Relaxed structures: P4/nmm SnO(001) on I-42m Cu2ZnSiTe4(001)

5 cells of SnO(001) on 2 of Cu2ZnSiTe4(001), with [2-10] along [110]; the film is strained by −0.9% and −0.9% in the plane and +0.8% along its normal. The learned potential PET-MAD placed the film on the substrate, for up to three pairs of terminations. DFT then relaxed up to 6 Å on each side of the interface, with the rest of the substrate held and the rest of the film rigid, and the same atoms of each slab alone.

The interface (16 Cu, 50 O, 8 Si, 50 Sn, 32 Te and 8 Zn atoms), relaxed in r2SCAN+rVV10:
164
Lattice="5.952 5.952 0 -5.952 5.952 0 0 0 60.48" pbc="T T F"
Cu -2.992 5.987 7.106
Cu 2.96 5.987 7.106
Te -1.198 1.608 7.242
Te 1.218 4.357 7.243
Te -1.198 7.56 7.242
Te 1.218 10.309 7.243
Zn -2.978 8.921 8.744
Zn 2.974 8.921 8.744
Si -0.004 5.951 8.816
Si 5.948 5.951 8.816
Te -1.465 4.514 10.341
Te 4.487 4.514 10.341
Te -4.492 7.389 10.344
Te 1.46 7.389 10.344
Cu 0 2.976 11.771
Cu -2.976 5.952 11.771
Cu 2.976 5.952 11.771
Cu 0 8.928 11.771
Te -1.536 1.536 13.196
Te -4.416 4.416 13.196
Te 1.536 4.416 13.196
Te -1.536 7.488 13.196
Zn 0 0 14.733
Si -2.976 2.976 14.733
Si 2.976 2.976 14.733
Zn 0 5.952 14.733
Te 1.536 1.536 16.269
Te -1.536 4.416 16.269
Te 4.416 4.416 16.269
Te 1.536 7.488 16.269
Cu 0 2.976 17.694
Cu -2.976 5.952 17.694
Cu 2.976 5.952 17.694
Cu 0 8.928 17.694
Te -1.44 1.44 19.119
Te -4.512 4.512 19.119
Te 1.44 4.512 19.119
Te -1.44 7.392 19.119
Si 0 0 20.655
Zn -2.976 2.976 20.655
Zn 2.976 2.976 20.655
Si 0 5.952 20.655
Te 1.44 1.44 22.191
Te -1.44 4.512 22.191
Te 4.512 4.512 22.191
Te 1.44 7.392 22.191
Cu 0 2.976 23.617
Cu -2.976 5.952 23.617
Cu 2.976 5.952 23.617
Cu 0 8.928 23.617
Te 1.516 4.42 25.027
Te -1.54 7.506 25.027
Te 4.438 7.465 25.039
Te -4.425 4.428 25.061
Si 3.005 3.029 26.574
Zn -0.075 5.907 26.564
Si 2.951 8.872 26.561
Zn -5.892 6.011 26.653
Te -1.654 4.416 28.138
Te 4.244 4.644 28.123
Te 1.506 7.393 28.091
Te -4.193 7.448 28.18
Cu 0.419 3.397 29.119
Cu -0.296 8.788 29.099
Sn 0.169 0.474 31.535
Sn 1.296 4.061 31.466
Sn 2.663 7.667 31.542
Sn -2.201 5.291 31.594
Sn -0.92 8.718 31.563
O 3.14 3.413 32.459
O 0.752 2.317 32.643
O 1.996 5.789 32.581
O -0.385 4.681 32.725
O 0.867 8.188 32.739
O -0.413 10.506 32.664
O -2.752 3.509 32.791
O -4.032 5.887 32.769
O 4.392 6.996 32.799
O -1.558 7.069 32.811
Sn 3.737 5.165 33.778
Sn -3.411 7.693 33.829
Sn -0.97 2.883 33.901
Sn 0.264 6.414 33.882
Sn 1.383 10.002 33.898
Sn 0.201 0.482 36.371
Sn 1.392 4.053 36.371
Sn -2.179 5.243 36.371
Sn 2.582 7.624 36.371
Sn -0.989 8.815 36.371
O 0.797 2.266 37.533
O -2.774 3.457 37.533
O 3.178 3.458 37.534
O -0.393 4.648 37.534
O -3.965 5.839 37.534
O 1.987 5.838 37.533
O -1.584 7.028 37.533
O 4.368 7.029 37.534
O 0.797 8.22 37.534
O -0.393 10.599 37.533
Sn -0.988 2.862 38.696
Sn 3.773 5.243 38.696
Sn 0.202 6.434 38.696
Sn -3.369 7.624 38.696
Sn 1.392 10.005 38.696
Sn 0.201 0.482 41.179
Sn 1.392 4.053 41.179
Sn -2.179 5.243 41.179
Sn 2.582 7.624 41.179
Sn -0.989 8.815 41.179
O 0.797 2.266 42.341
O -2.774 3.457 42.341
O 3.178 3.458 42.342
O -0.393 4.648 42.342
O -3.965 5.839 42.342
O 1.987 5.838 42.341
O -1.584 7.028 42.341
O 4.368 7.029 42.342
O 0.797 8.22 42.342
O -0.393 10.599 42.341
Sn -0.988 2.862 43.504
Sn 3.773 5.243 43.504
Sn 0.202 6.434 43.504
Sn -3.369 7.624 43.504
Sn 1.392 10.005 43.504
Sn 0.201 0.482 45.987
Sn 1.392 4.053 45.987
Sn -2.179 5.243 45.987
Sn 2.582 7.624 45.987
Sn -0.989 8.815 45.987
O 0.797 2.266 47.149
O -2.774 3.457 47.149
O 1.987 5.838 47.149
O -1.584 7.028 47.149
O -0.393 10.599 47.149
O 3.178 3.458 47.15
O -0.393 4.648 47.15
O -3.965 5.839 47.15
O 4.368 7.029 47.15
O 0.797 8.22 47.15
Sn -0.988 2.862 48.312
Sn 3.773 5.243 48.312
Sn 0.202 6.434 48.312
Sn -3.369 7.624 48.312
Sn 1.392 10.005 48.312
Sn 0.196 0.49 50.885
Sn 1.387 4.061 50.885
Sn -2.184 5.252 50.885
Sn 2.577 7.633 50.885
Sn -0.994 8.823 50.885
O 0.792 2.276 52.045
O -2.78 3.466 52.045
O 1.982 5.847 52.045
O -1.589 7.037 52.045
O -0.399 10.608 52.045
O 3.173 3.466 52.053
O -0.398 4.657 52.053
O -3.969 5.847 52.053
O 4.363 7.037 52.053
O 0.792 8.228 52.053
Sn -0.993 2.87 53.224
Sn 3.769 5.251 53.224
Sn 0.197 6.441 53.224
Sn -3.374 7.631 53.224
Sn 1.388 10.012 53.224

The strained slab of P4/nmm SnO(001) alone (50 O and 50 Sn atoms), relaxed in r2SCAN+rVV10:
100
Lattice="5.952 5.952 0 -5.952 5.952 0 0 0 35.84" pbc="T T F"
Sn 0.187 0.483 7.073
Sn 1.377 4.055 7.073
Sn -2.194 5.245 7.074
Sn 2.568 7.626 7.074
Sn -1.004 8.817 7.073
O 0.782 2.269 8.241
O -2.789 3.46 8.241
O 3.163 3.459 8.242
O -0.408 4.65 8.242
O -3.979 5.84 8.242
O 1.973 5.84 8.242
O -1.599 7.031 8.241
O 4.353 7.031 8.241
O 0.782 8.221 8.242
O -0.408 10.602 8.242
Sn -1.003 2.864 9.404
Sn 3.758 5.245 9.404
Sn 0.187 6.435 9.405
Sn -3.384 7.626 9.404
Sn 1.378 10.007 9.405
Sn 0.191 0.479 11.951
Sn 1.382 4.05 11.951
Sn -2.189 5.24 11.951
Sn 2.572 7.621 11.951
Sn -0.999 8.812 11.951
O 0.787 2.264 13.113
O -2.784 3.454 13.113
O 3.168 3.455 13.114
O -0.403 4.645 13.114
O -3.975 5.836 13.114
O 1.977 5.835 13.113
O -1.594 7.025 13.113
O 4.358 7.026 13.114
O 0.787 8.217 13.114
O -0.404 10.596 13.113
Sn -0.998 2.859 14.276
Sn 3.763 5.24 14.276
Sn 0.192 6.431 14.276
Sn -3.379 7.621 14.276
Sn 1.382 10.002 14.276
Sn 0.191 0.479 16.759
Sn 1.382 4.05 16.759
Sn -2.189 5.24 16.759
Sn 2.572 7.621 16.759
Sn -0.999 8.812 16.759
O 0.787 2.264 17.921
O -2.784 3.454 17.921
O 3.168 3.455 17.922
O -0.403 4.645 17.922
O -3.975 5.836 17.922
O 1.977 5.835 17.921
O -1.594 7.025 17.921
O 4.358 7.026 17.922
O 0.787 8.217 17.922
O -0.404 10.596 17.921
Sn -0.998 2.859 19.084
Sn 3.763 5.24 19.084
Sn 0.192 6.431 19.084
Sn -3.379 7.621 19.084
Sn 1.382 10.002 19.084
Sn 0.191 0.479 21.567
Sn 1.382 4.05 21.567
Sn -2.189 5.24 21.567
Sn 2.572 7.621 21.567
Sn -0.999 8.812 21.567
O 0.787 2.264 22.729
O -2.784 3.454 22.729
O 3.168 3.455 22.73
O -0.403 4.645 22.73
O -3.975 5.836 22.73
O 1.977 5.835 22.729
O -1.594 7.025 22.729
O 4.358 7.026 22.73
O 0.787 8.217 22.73
O -0.404 10.596 22.729
Sn -0.998 2.859 23.892
Sn 3.763 5.24 23.892
Sn 0.192 6.431 23.892
Sn -3.379 7.621 23.892
Sn 1.382 10.002 23.892
Sn 0.186 0.487 26.465
Sn 1.377 4.059 26.465
Sn -2.194 5.249 26.465
Sn 2.567 7.63 26.465
Sn -1.004 8.82 26.465
O 0.782 2.273 27.625
O -2.79 3.463 27.625
O 3.163 3.463 27.633
O -0.408 4.654 27.633
O -3.979 5.844 27.633
O 1.972 5.844 27.625
O -1.599 7.034 27.625
O 4.353 7.035 27.633
O 0.782 8.225 27.633
O -0.409 10.605 27.625
Sn -1.003 2.867 28.804
Sn 3.759 5.248 28.804
Sn 0.187 6.438 28.804
Sn -3.384 7.629 28.804
Sn 1.378 10.009 28.804
